Relaxed structures from a DFT study of the coincidence interface of Pnma NiSi(010) with two sheets of graphene

They can include metastable forms and reference structures, such as a clean host or a free molecule. Learned potentials proposed many of the starting structures, and made any amorphous part.

A slab (C84Ni40Si40), relaxed in r2SCAN+rVV10 with the first 42 atoms held:
164
Lattice="5.0979 5.5565 0 -10.1958 11.1131 0 0 0 24.2858" pbc="T T F"
C 0 0 18.298
C 0.324 1.411 18.298
C 1.699 1.852 18.298
C -0.728 2.381 18.298
C 2.023 3.263 18.298
C 3.399 3.704 18.298
C -0.405 3.793 18.298
C 0.971 4.234 18.298
C -2.832 4.322 18.298
C -1.457 4.763 18.298
C 3.722 5.116 18.298
C -3.884 5.292 18.298
C 1.295 5.645 18.298
C 2.67 6.086 18.298
C -1.133 6.174 18.298
C 0.243 6.615 18.298
C -3.56 6.703 18.298
C -2.185 7.144 18.298
C -5.988 7.232 18.298
C 2.994 7.497 18.298
C -4.612 7.673 18.298
C 0.566 8.026 18.298
C -7.04 8.203 18.298
C 1.942 8.467 18.298
C -1.861 8.555 18.298
C -0.486 8.996 18.298
C -4.289 9.085 18.298
C -2.913 9.526 18.298
C -6.716 9.614 18.298
C -9.144 10.143 18.298
C -5.341 10.055 18.298
C -0.162 10.408 18.298
C -7.768 10.584 18.298
C -2.589 10.937 18.298
C -1.214 11.378 18.298
C -5.017 11.466 18.298
C -3.641 11.907 18.298
C -7.445 11.995 18.298
C -6.069 12.436 18.298
C -3.318 13.318 18.298
C -5.745 13.847 18.298
C -4.37 14.288 18.298
Si -1.177 5.34 4.798
Si 1.376 8.874 4.847
Si 1.235 3.476 4.897
Si 3.908 5.33 4.898
Ni 0.539 6.781 4.93
Ni -2.009 7.49 4.906
Si -3.728 8.959 4.901
Si -6.376 11.122 4.915
Si -1.263 11.105 4.873
Si -3.882 14.679 4.88
Ni 0.496 1.31 4.997
Ni -4.608 6.896 5.027
Ni 3.101 7.466 4.992
Ni -4.646 12.543 4.989
Ni -7.186 13.219 5.017
Ni -2.139 13.194 4.951
Si -2.98 6.204 6.404
Si -0.48 8.077 6.445
Si -5.649 8.253 6.414
Ni -2.125 9.671 6.412
Ni 0.395 10.261 6.359
Ni -4.718 10.377 6.43
Ni -2.147 4.059 6.466
Si 2.037 6.272 6.538
Ni -7.296 9.751 6.489
Si -3.058 11.874 6.473
Si -0.478 2.548 6.564
Ni 2.904 4.132 6.587
Ni 0.369 4.741 6.576
Si -8.164 11.927 6.568
Si -5.602 13.771 6.556
Ni -4.714 15.936 6.624
Ni -4.631 6.884 7.928
Ni -2.087 7.556 8.082
Si 1.32 9.017 8.075
Si -3.706 9.133 8.088
Si -1.198 10.919 8.081
Si -6.265 10.965 8.149
Si -1.257 5.335 8.19
Si 3.874 5.375 8.243
Ni 0.435 6.842 8.212
Ni 2.994 7.548 8.211
Ni -4.598 12.477 8.171
Ni -7.177 13.148 8.236
Ni -2.063 13.121 8.156
Si -3.724 14.642 8.205
Ni 0.458 1.333 8.295
Si 1.302 3.52 8.259
Si -5.465 8.2 9.619
Ni 0.352 10.266 9.65
Si -3.197 6.356 9.66
Si -0.594 8.113 9.844
Ni -7.175 9.679 9.811
Ni -2.146 9.691 9.764
Ni -4.681 10.349 9.76
Si -0.573 2.632 9.909
Ni -2.264 4.125 9.858
Ni 2.926 4.098 9.882
Ni 0.299 4.767 9.933
Si 2.015 6.245 9.875
Si -8.091 11.828 9.893
Si -2.94 11.8 9.854
Si -5.565 13.723 9.872
Ni -4.666 15.874 9.879
Ni 0.479 1.304 11.336
Ni 0.396 6.834 11.349
Ni -6.906 7.561 11.294
Ni -2.323 7.591 11.311
Ni -4.498 12.428 11.311
Ni 2.993 7.501 11.4
Si -6.211 11.029 11.392
Ni -7.12 13.118 11.396
Si -3.639 14.483 11.365
Si 1.312 3.395 11.459
Si 3.886 5.413 11.452
Si -1.366 5.518 11.476
Si 1.2 8.868 11.457
Si -1.039 10.896 11.472
Ni -3.62 5.449 11.74
Si -4.619 7.451 11.713
C -0.068 0.11 14.918
C 1.631 1.961 14.916
C -0.796 2.49 14.936
C 0.578 2.932 14.927
C -1.849 3.462 14.942
C 3.33 3.814 14.91
C 0.903 4.343 14.926
C 2.278 4.785 14.921
C -1.524 4.872 14.943
C -0.15 5.314 14.936
C -3.952 5.402 14.949
C -2.577 5.844 14.948
C 2.603 6.195 14.933
C 3.976 6.637 14.932
C 0.175 6.724 14.935
C 1.55 7.166 14.94
C -2.252 7.254 14.944
C -0.878 7.696 14.939
C -4.68 7.783 14.945
C -3.305 8.225 14.942
C -7.108 8.312 14.916
C 1.874 8.576 14.947
C -5.734 8.755 14.928
C -0.553 9.105 14.944
C -8.162 9.283 14.905
C 0.821 9.546 14.948
C -2.981 9.635 14.928
C -1.606 10.076 14.934
C -5.408 10.164 14.915
C -4.034 10.605 14.912
C -7.837 10.694 14.906
C -6.462 11.135 14.907
C -1.281 11.488 14.937
C -8.89 11.665 14.912
C -3.709 12.016 14.902
C -6.137 12.545 14.905
C -2.335 12.459 14.916
C -4.764 12.987 14.9
C -7.191 13.516 14.904
C -4.438 14.397 14.903
C -5.491 15.369 14.909
C -5.006 6.373 14.954

A slab (C84Ni42Si42), relaxed in r2SCAN+rVV10 with the first 42 atoms held:
168
Lattice="5.0979 5.5565 0 -10.1958 11.1131 0 0 0 24.2858" pbc="T T F"
C 0 0 18.298
C 1.699 1.852 18.298
C -0.728 2.381 18.298
C 0.647 2.822 18.298
C -1.78 3.352 18.298
C 3.399 3.704 18.298
C 0.971 4.234 18.298
C 2.347 4.675 18.298
C -1.457 4.763 18.298
C -0.081 5.204 18.298
C -3.884 5.292 18.298
C -2.508 5.733 18.298
C 2.67 6.086 18.298
C -4.936 6.262 18.298
C 4.046 6.527 18.298
C 0.243 6.615 18.298
C -2.185 7.144 18.298
C 1.618 7.056 18.298
C -0.809 7.585 18.298
C -4.612 7.673 18.298
C -3.237 8.114 18.298
C -7.04 8.203 18.298
C 1.942 8.467 18.298
C -5.664 8.644 18.298
C -0.486 8.996 18.298
C -8.092 9.173 18.298
C 0.89 9.437 18.298
C -2.913 9.526 18.298
C -1.537 9.967 18.298
C -5.341 10.055 18.298
C -3.965 10.496 18.298
C -7.768 10.584 18.298
C -6.393 11.025 18.298
C -1.214 11.378 18.298
C -8.82 11.554 18.298
C -3.641 11.907 18.298
C -2.266 12.348 18.298
C -6.069 12.436 18.298
C -4.693 12.877 18.298
C -7.121 13.406 18.298
C -4.37 14.288 18.298
C -5.422 15.258 18.298
Si -2.711 4.609 4.637
Si 2.314 4.744 4.631
Si -0.1 6.53 4.601
Si -5.245 6.61 4.585
Si -2.659 10.096 4.574
Si -7.825 10.201 4.589
Si -5.332 12.299 4.576
Si -0.192 1.115 4.651
Ni 1.54 2.596 4.717
Ni -0.964 3.229 4.745
Ni -3.503 8.008 4.683
Ni 1.601 8.033 4.71
Ni -6.104 8.728 4.654
Ni -0.925 8.667 4.681
Ni -3.583 13.681 4.685
Ni -6.143 14.408 4.696
Si -4.542 9.33 6.147
Ni -6.209 10.893 6.136
Ni -3.672 11.495 6.099
Si -1.997 12.986 6.136
Ni -3.629 5.927 6.227
Si -1.942 7.45 6.225
Ni -1.084 10.811 6.174
Ni -8.741 11.567 6.203
Si -7.087 13.107 6.241
Si -4.558 14.963 6.211
Si 0.596 3.814 6.307
Ni -1.079 5.307 6.295
Ni 3.985 5.367 6.3
Ni 1.464 5.994 6.348
Si 3.123 7.534 6.308
Si 0.592 9.283 6.255
Si -5.273 6.545 7.83
Ni -3.576 8.045 7.843
Ni -6.146 8.735 7.785
Si -2.738 10.226 7.791
Si -5.236 12.142 7.803
Ni -3.561 13.646 7.809
Si -0.079 1.038 7.935
Si -2.678 4.745 7.943
Ni -1.031 8.735 7.913
Si -7.78 10.313 7.865
Ni -6.086 14.348 7.939
Ni 1.574 2.546 7.964
Ni -1.019 3.232 7.995
Si 2.424 4.769 8.031
Si -0.132 6.569 7.988
Ni 1.55 8.075 8.003
Si -4.667 9.262 9.443
Ni -1.205 10.85 9.446
Ni -6.194 10.892 9.449
Si -2.006 12.994 9.427
Si 0.569 3.863 9.522
Ni -3.699 6.025 9.519
Si 0.564 9.437 9.526
Ni -3.682 11.458 9.47
Si -4.41 14.898 9.53
Ni 4.084 5.325 9.572
Ni -8.688 11.535 9.633
Si -7.023 13.02 9.585
Ni -1.134 5.423 9.664
Si 3.162 7.475 9.663
Si -2.039 7.597 9.669
Ni 1.447 5.971 9.805
Ni 1.616 2.688 11.111
Ni -3.882 7.975 11.072
Ni 1.581 8.226 11.077
Ni -3.394 13.627 11.114
Ni -5.933 14.139 11.088
Ni -0.979 3.342 11.182
Ni -0.98 9.062 11.188
Si -2.952 10.105 11.196
Si -0.136 1.272 11.26
Si -0.232 6.912 11.309
Si -7.457 10.167 11.324
Si -5.117 12.109 11.282
Si -2.838 4.807 11.408
Si -5.103 5.749 11.428
Si 3.116 4.807 11.642
Ni -5.216 9.951 11.646
Si -6.196 7.915 11.661
Ni -4.53 15.938 11.662
Si 0.827 4.761 11.859
Ni -1.106 5.423 12.728
C -1.097 6.091 14.831
C -0.694 2.294 14.943
C -0.366 3.699 14.929
C -2.81 4.231 14.904
C -1.428 4.669 14.862
C -3.859 5.204 14.914
C 0.287 6.534 14.928
C -3.533 6.617 14.902
C -5.958 7.145 14.932
C -2.163 7.064 14.867
C 3.029 7.411 14.944
C -4.583 7.588 14.921
C 0.6 7.94 14.922
C -7.011 8.118 14.937
C 1.973 8.381 14.927
C -1.833 8.471 14.891
C -0.457 8.91 14.9
C -4.257 8.998 14.918
C -2.885 9.441 14.91
C -6.684 9.528 14.936
C -5.31 9.97 14.924
C -9.111 10.056 14.936
C -0.133 10.319 14.917
C -7.736 10.499 14.934
C -2.559 10.851 14.919
C -1.187 11.292 14.926
C -4.985 11.381 14.928
C -3.611 11.823 14.927
C -7.411 11.909 14.935
C -6.037 12.352 14.936
C -8.464 12.879 14.946
C -3.287 13.232 14.932
C -5.711 13.761 14.946
C -4.339 14.203 14.937
C 0.36 1.323 14.95
C 2.058 3.177 14.966
C 1.009 4.147 14.971
C 3.758 5.029 14.972
C 1.335 5.562 14.982
C 2.705 6.002 14.976
C -6.763 14.733 14.966
C -5.065 16.584 14.953

A slab (C84Ni42Si42), relaxed in r2SCAN+rVV10 with the first 42 atoms held:
168
Lattice="5.0979 5.5565 0 -10.1958 11.1131 0 0 0 24.2858" pbc="T T F"
C 0 0 18.298
C 1.699 1.852 18.298
C -0.728 2.381 18.298
C 0.647 2.822 18.298
C -1.78 3.352 18.298
C 3.399 3.704 18.298
C 0.971 4.234 18.298
C 2.347 4.675 18.298
C -1.457 4.763 18.298
C -0.081 5.204 18.298
C -3.884 5.292 18.298
C -2.508 5.733 18.298
C 2.67 6.086 18.298
C -4.936 6.262 18.298
C 4.046 6.527 18.298
C 0.243 6.615 18.298
C -2.185 7.144 18.298
C 1.618 7.056 18.298
C -0.809 7.585 18.298
C -4.612 7.673 18.298
C -3.237 8.114 18.298
C -7.04 8.203 18.298
C 1.942 8.467 18.298
C -5.664 8.644 18.298
C -0.486 8.996 18.298
C -8.092 9.173 18.298
C 0.89 9.437 18.298
C -2.913 9.526 18.298
C -1.537 9.967 18.298
C -5.341 10.055 18.298
C -3.965 10.496 18.298
C -7.768 10.584 18.298
C -6.393 11.025 18.298
C -1.214 11.378 18.298
C -8.82 11.554 18.298
C -3.641 11.907 18.298
C -2.266 12.348 18.298
C -6.069 12.436 18.298
C -4.693 12.877 18.298
C -7.121 13.406 18.298
C -4.37 14.288 18.298
C -5.422 15.258 18.298
Si -6.67 10.034 4.547
Si 0.993 2.496 4.595
Si -1.492 4.362 4.583
Si 3.54 4.465 4.606
Si -4.058 7.892 4.561
Si 0.997 7.977 4.616
Si -1.492 9.92 4.577
Ni -2.346 12.04 4.646
Si -4.07 13.494 4.566
Ni 0.184 0.366 4.684
Ni -4.868 5.788 4.668
Ni 0.219 5.845 4.686
Ni -2.312 6.479 4.663
Ni 2.747 6.576 4.696
Ni -4.93 11.425 4.655
Ni -7.481 12.149 4.654
Ni -7.567 8.653 6.118
Ni -5.037 9.266 6.125
Si -3.36 10.76 6.131
Ni -5.003 14.878 6.141
Si -0.781 1.611 6.232
Ni -2.45 3.103 6.249
Ni 2.634 3.134 6.244
Si -3.316 5.258 6.23
Si -5.894 7.097 6.158
Si -0.786 7.076 6.244
Ni -2.458 8.593 6.164
Ni 0.108 9.276 6.247
Si -8.434 10.858 6.196
Si -5.915 12.709 6.184
Ni 0.101 3.78 6.272
Si 1.764 5.311 6.258
Si -4.092 8.011 7.812
Si -6.63 9.906 7.822
Si -1.541 9.868 7.829
Ni -4.935 11.401 7.803
Ni -2.407 12.067 7.776
Si -4.047 13.631 7.835
Ni 0.196 0.331 7.869
Si -1.484 4.342 7.948
Si 3.661 4.359 7.873
Ni -4.943 5.831 7.877
Ni -2.393 6.511 7.926
Ni 2.734 6.567 7.948
Si 1.079 8.072 7.924
Ni -7.457 12.116 7.911
Si 1.064 2.545 7.954
Ni 0.199 5.851 7.958
Si -3.346 10.755 9.392
Si -0.76 1.623 9.485
Ni 2.722 3.087 9.528
Si -6.057 7.082 9.451
Si -0.795 7.194 9.506
Ni -2.558 8.623 9.475
Ni -7.603 8.684 9.47
Ni -5.055 9.246 9.475
Ni 0.047 9.35 9.489
Si -8.495 10.846 9.533
Si -5.784 12.652 9.518
Ni -5.01 14.851 9.541
Si 1.85 5.228 9.598
Ni -2.454 3.194 9.665
Ni 0.125 3.738 9.725
Si -3.386 5.356 9.678
Ni -5.248 5.745 11.037
Ni 0.28 5.956 11.01
Ni 2.767 6.672 11.137
Ni -4.753 11.325 11.055
Ni -7.362 11.925 11.067
Ni 0.207 0.594 11.229
Ni -2.338 6.83 11.187
Si -4.338 7.869 11.2
Si 3.646 4.612 11.262
Si -1.532 4.712 11.253
Si 0.949 8.072 11.258
Si -3.748 13.254 11.306
Si -6.358 9.877 11.431
Si 1.625 2.618 11.512
Si -1.275 9.027 11.463
Ni -8.57 9.796 11.619
Ni -5.909 13.706 11.636
Ni -6.602 7.694 11.678
Si -2.431 11.159 11.667
Si -0.723 2.64 11.863
C 0.389 1.339 14.943
C -0.665 2.311 14.95
C 2.088 3.193 14.937
C 1.034 4.165 14.941
C -2.767 4.251 14.926
C -1.393 4.694 14.938
C 3.787 5.045 14.928
C -3.821 5.222 14.919
C 1.359 5.574 14.929
C 2.733 6.016 14.931
C -1.068 6.103 14.927
C 0.306 6.545 14.927
C -3.496 6.632 14.922
C -2.122 7.074 14.923
C -5.922 7.161 14.933
C 3.057 7.425 14.941
C -4.548 7.603 14.93
C 0.631 7.955 14.926
C -6.976 8.132 14.936
C 2.005 8.397 14.931
C -1.797 8.484 14.929
C -0.422 8.926 14.928
C -4.224 9.013 14.932
C -6.65 9.543 14.936
C -2.85 9.454 14.935
C -5.277 9.985 14.933
C -9.078 10.071 14.918
C -0.097 10.336 14.925
C -7.703 10.514 14.928
C -2.525 10.865 14.937
C -1.15 11.307 14.936
C -4.952 11.395 14.932
C -3.579 11.837 14.94
C -7.379 11.923 14.929
C -6.006 12.365 14.923
C -8.433 12.894 14.937
C -3.253 13.246 14.937
C -5.681 13.776 14.916
C -4.306 14.217 14.924
C -6.734 14.748 14.927
C -5.035 16.6 14.926
C -0.339 3.724 14.951

A slab (C84Ni42Si42), relaxed in r2SCAN+rVV10 with the first 42 atoms held:
168
Lattice="5.0979 5.5565 0 -10.1958 11.1131 0 0 0 24.2858" pbc="T T F"
C 0 0 18.298
C 1.699 1.852 18.298
C -0.728 2.381 18.298
C 0.647 2.822 18.298
C -1.78 3.352 18.298
C 3.399 3.704 18.298
C 0.971 4.234 18.298
C 2.347 4.675 18.298
C -1.457 4.763 18.298
C -0.081 5.204 18.298
C -3.884 5.292 18.298
C -2.508 5.733 18.298
C 2.67 6.086 18.298
C -4.936 6.262 18.298
C 4.046 6.527 18.298
C 0.243 6.615 18.298
C -2.185 7.144 18.298
C 1.618 7.056 18.298
C -0.809 7.585 18.298
C -4.612 7.673 18.298
C -3.237 8.114 18.298
C -7.04 8.203 18.298
C 1.942 8.467 18.298
C -5.664 8.644 18.298
C -0.486 8.996 18.298
C -8.092 9.173 18.298
C 0.89 9.437 18.298
C -2.913 9.526 18.298
C -1.537 9.967 18.298
C -5.341 10.055 18.298
C -3.965 10.496 18.298
C -7.768 10.584 18.298
C -6.393 11.025 18.298
C -1.214 11.378 18.298
C -8.82 11.554 18.298
C -3.641 11.907 18.298
C -2.266 12.348 18.298
C -6.069 12.436 18.298
C -4.693 12.877 18.298
C -7.121 13.406 18.298
C -4.37 14.288 18.298
C -5.422 15.258 18.298
Si 1.356 3.261 4.517
Si -1.306 5.411 4.519
Si 3.83 5.355 4.497
Si 1.284 8.934 4.515
Si -6.283 10.783 4.542
Si -1.25 10.893 4.538
Si -3.801 14.383 4.529
Ni 0.481 1.192 4.599
Ni -4.64 6.816 4.641
Ni 0.449 6.826 4.59
Ni -2.122 7.516 4.631
Ni 3.001 7.469 4.574
Si -3.877 8.961 4.589
Ni -4.586 12.257 4.642
Ni -7.121 12.929 4.61
Ni -2.053 12.999 4.637
Ni 0.365 4.664 6.03
Si -0.536 2.497 6.09
Ni -2.192 4.032 6.129
Ni 2.926 3.996 6.099
Si 2.029 6.193 6.101
Si -0.515 8.081 6.13
Si -8.156 11.687 6.109
Ni -4.739 15.739 6.102
Si -3.079 6.207 6.163
Si -5.624 8.02 6.227
Ni -7.292 9.53 6.174
Ni -2.179 9.594 6.173
Ni 0.36 10.246 6.167
Si -3.045 11.76 6.22
Si -5.594 13.558 6.153
Ni -4.721 10.22 6.293
Ni 0.442 1.228 7.745
Si 3.858 5.289 7.747
Si 1.3 3.461 7.77
Si -1.155 5.24 7.769
Ni 0.468 6.785 7.767
Ni -2.067 7.453 7.828
Ni 2.995 7.47 7.806
Si 1.321 8.997 7.839
Si -6.385 10.825 7.848
Ni -7.237 13.011 7.774
Si -3.808 14.527 7.844
Ni -4.627 6.747 7.89
Si -3.695 8.958 7.864
Si -1.228 10.811 7.89
Ni -4.652 12.322 7.889
Ni -2.121 13.005 7.918
Si -0.444 2.486 9.409
Ni -2.119 3.99 9.435
Ni 2.852 4.056 9.391
Si -5.596 8.135 9.426
Si -0.496 8.059 9.408
Ni -4.72 10.228 9.394
Si -5.706 13.627 9.388
Ni 0.362 4.692 9.479
Si -2.958 6.115 9.461
Si 1.991 6.214 9.488
Ni -7.378 9.607 9.513
Si -8.195 11.784 9.455
Ni -4.834 15.793 9.46
Ni -2.167 9.643 9.624
Ni 0.394 10.18 9.604
Si -3.088 11.856 9.702
Ni -4.491 6.826 10.88
Ni -5.102 12.078 10.862
Ni 3.064 7.403 11.008
Ni 0.4 1.198 11.053
Ni 0.463 6.94 11.073
Ni -2.088 7.522 11.06
Si 3.727 5.321 11.211
Si -1.246 5.443 11.169
Ni -6.948 7.709 11.178
Si -3.915 8.94 11.212
Si -1.184 11.149 11.176
Si 1.846 2.998 11.341
Si 1.663 9.054 11.305
Ni -0.333 3.486 11.503
Si -6.086 10.011 11.478
Ni -6.084 14.298 11.475
Si -8.873 10.281 11.553
Ni -7.387 11.963 11.578
Si -0.624 9.031 11.837
Si -3.91 13.557 11.936
C 0.353 1.297 14.912
C -0.7 2.267 14.888
C 2.052 3.148 14.915
C -0.376 3.678 14.877
C 0.999 4.12 14.889
C -2.803 4.207 14.895
C -1.43 4.649 14.885
C 3.751 5.001 14.919
C -3.857 5.179 14.91
C 1.324 5.529 14.886
C 2.698 5.972 14.895
C -1.104 6.059 14.891
C 0.271 6.5 14.889
C -3.532 6.589 14.91
C -2.158 7.03 14.906
C -5.959 7.118 14.942
C 3.023 7.381 14.89
C -4.585 7.56 14.928
C 0.597 7.91 14.906
C -1.834 8.439 14.922
C 1.97 8.353 14.896
C -0.457 8.882 14.921
C -4.26 8.969 14.936
C -2.886 9.411 14.931
C -0.132 10.295 14.929
C -2.56 10.821 14.94
C -1.186 11.265 14.938
C -7.416 11.88 14.944
C -8.47 12.852 14.925
C -6.77 14.703 14.935
C -5.07 16.556 14.933
C -7.011 8.088 14.966
C -6.688 9.498 14.964
C -5.313 9.94 14.952
C -9.115 10.029 14.965
C -7.741 10.469 14.964
C -4.988 11.35 14.958
C -3.614 11.791 14.959
C -6.041 12.322 14.958
C -3.288 13.202 14.971
C -5.718 13.732 14.962
C -4.344 14.175 14.976

A slab (C84Ni39Si39), relaxed in r2SCAN+rVV10 with the first 42 atoms held:
162
Lattice="5.0979 5.5565 0 -10.1958 11.1131 0 0 0 24.2858" pbc="T T F"
C 0 0 18.298
C 0.324 1.411 18.298
C 1.699 1.852 18.298
C -0.728 2.381 18.298
C 2.023 3.263 18.298
C 3.399 3.704 18.298
C -0.405 3.793 18.298
C 0.971 4.234 18.298
C -2.832 4.322 18.298
C -1.457 4.763 18.298
C 3.722 5.116 18.298
C -3.884 5.292 18.298
C 1.295 5.645 18.298
C 2.67 6.086 18.298
C -1.133 6.174 18.298
C 0.243 6.615 18.298
C -3.56 6.703 18.298
C -2.185 7.144 18.298
C -5.988 7.232 18.298
C 2.994 7.497 18.298
C -4.612 7.673 18.298
C 0.566 8.026 18.298
C -7.04 8.203 18.298
C 1.942 8.467 18.298
C -1.861 8.555 18.298
C -0.486 8.996 18.298
C -4.289 9.085 18.298
C -2.913 9.526 18.298
C -6.716 9.614 18.298
C -9.144 10.143 18.298
C -5.341 10.055 18.298
C -0.162 10.408 18.298
C -7.768 10.584 18.298
C -2.589 10.937 18.298
C -1.214 11.378 18.298
C -5.017 11.466 18.298
C -3.641 11.907 18.298
C -7.445 11.995 18.298
C -6.069 12.436 18.298
C -3.318 13.318 18.298
C -5.745 13.847 18.298
C -4.37 14.288 18.298
Si -2.328 2.964 5.084
Si 2.533 3.118 5.122
Si 0.182 5.018 5.06
Ni -0.734 7.146 5.138
Si -2.488 8.592 5.127
Si -7.839 8.788 5.109
Si -5.176 10.755 5.142
Si -0.025 10.804 5.088
Si -4.916 16.015 5.124
Ni -0.611 1.519 5.222
Ni 1.918 6.423 5.194
Ni -3.359 6.55 5.229
Ni -6.054 7.314 5.176
Ni -3.442 12.188 5.215
Ni -8.357 12.054 5.251
Ni -5.904 12.863 5.269
Ni -3.419 4.375 6.547
Si -1.703 5.817 6.567
Si 0.843 7.797 6.571
Si -4.439 7.884 6.617
Ni -0.872 9.322 6.556
Ni -3.506 10.013 6.64
Ni -0.771 3.696 6.681
Ni -6.089 9.391 6.713
Si -1.86 11.518 6.679
Ni 1.733 4.387 6.808
Si 3.436 5.922 6.788
Si 0.884 2.158 6.851
Ni -8.537 10.009 6.941
Si -6.888 11.588 6.884
Si -4.349 13.358 6.868
Ni -5.975 14.888 6.858
Ni -3.353 6.524 8.106
Ni -0.787 7.227 8.164
Si -2.484 8.702 8.212
Si 0.021 10.588 8.224
Si -2.424 3.161 8.254
Si 0.091 5.044 8.334
Ni 1.767 6.567 8.29
Ni -5.924 7.17 8.336
Si -5.06 10.528 8.412
Ni -0.752 1.685 8.488
Si 2.624 3.188 8.538
Si -7.584 8.665 8.486
Ni -3.376 12.044 8.486
Si -5.008 16.174 8.519
Ni -5.908 12.759 8.606
Ni -8.405 12.096 8.653
Ni -3.418 4.499 9.731
Si -1.762 6.053 9.854
Si -4.241 7.701 9.904
Si 0.768 7.886 9.873
Ni -0.923 9.325 9.875
Ni -3.429 9.873 9.886
Ni -0.91 3.878 10.038
Ni 1.583 4.548 10.033
Ni -5.956 9.176 10.039
Si 3.278 5.966 10.087
Si -1.831 11.454 10.107
Ni -5.995 14.934 10.114
Si 0.839 2.434 10.209
Ni -8.502 9.899 10.172
Si -6.689 11.269 10.21
Si -4.336 13.236 10.2
Ni -8.346 12.072 11.44
Ni -0.871 1.81 11.502
Si -2.67 3.304 11.545
Ni -3.232 6.433 11.477
Ni 1.695 6.713 11.492
Ni -5.692 7.035 11.492
Ni -0.801 7.354 11.464
Si -0.002 5.276 11.567
Si -7.455 8.335 11.624
Si -2.629 8.639 11.581
Si 0.192 10.428 11.565
Si -6.472 13.243 11.607
Si -5.076 16.407 11.632
Ni -4.555 14.292 12.166
C -4.464 14.385 14.82
C 1.603 1.949 14.905
C -0.825 2.478 14.92
C 0.55 2.92 14.913
C -1.879 3.45 14.94
C 3.3 3.802 14.892
C 0.874 4.33 14.921
C 2.248 4.772 14.909
C -1.554 4.86 14.947
C -0.179 5.302 14.939
C 5.001 5.656 14.901
C 2.572 6.183 14.914
C 3.947 6.626 14.912
C 0.146 6.712 14.949
C 1.519 7.154 14.937
C -4.707 7.77 14.948
C -7.132 8.299 14.911
C -5.759 8.742 14.924
C -8.183 9.273 14.875
C -3.008 9.621 14.936
C -1.634 10.065 14.945
C -5.434 10.151 14.903
C -4.061 10.592 14.909
C -7.862 10.681 14.893
C -6.488 11.122 14.894
C -1.309 11.474 14.942
C -8.917 11.652 14.898
C -3.734 12.001 14.892
C -2.362 12.445 14.917
C -6.166 12.53 14.885
C -4.79 12.969 14.854
C -7.219 13.504 14.895
C -5.523 15.36 14.865
C -3.981 5.389 14.965
C -2.607 5.831 14.957
C -5.033 6.361 14.956
C -2.281 7.24 14.958
C -0.907 7.683 14.951
C -3.333 8.211 14.953
C 1.845 8.564 14.952
C -0.581 9.093 14.955
C 0.792 9.535 14.963
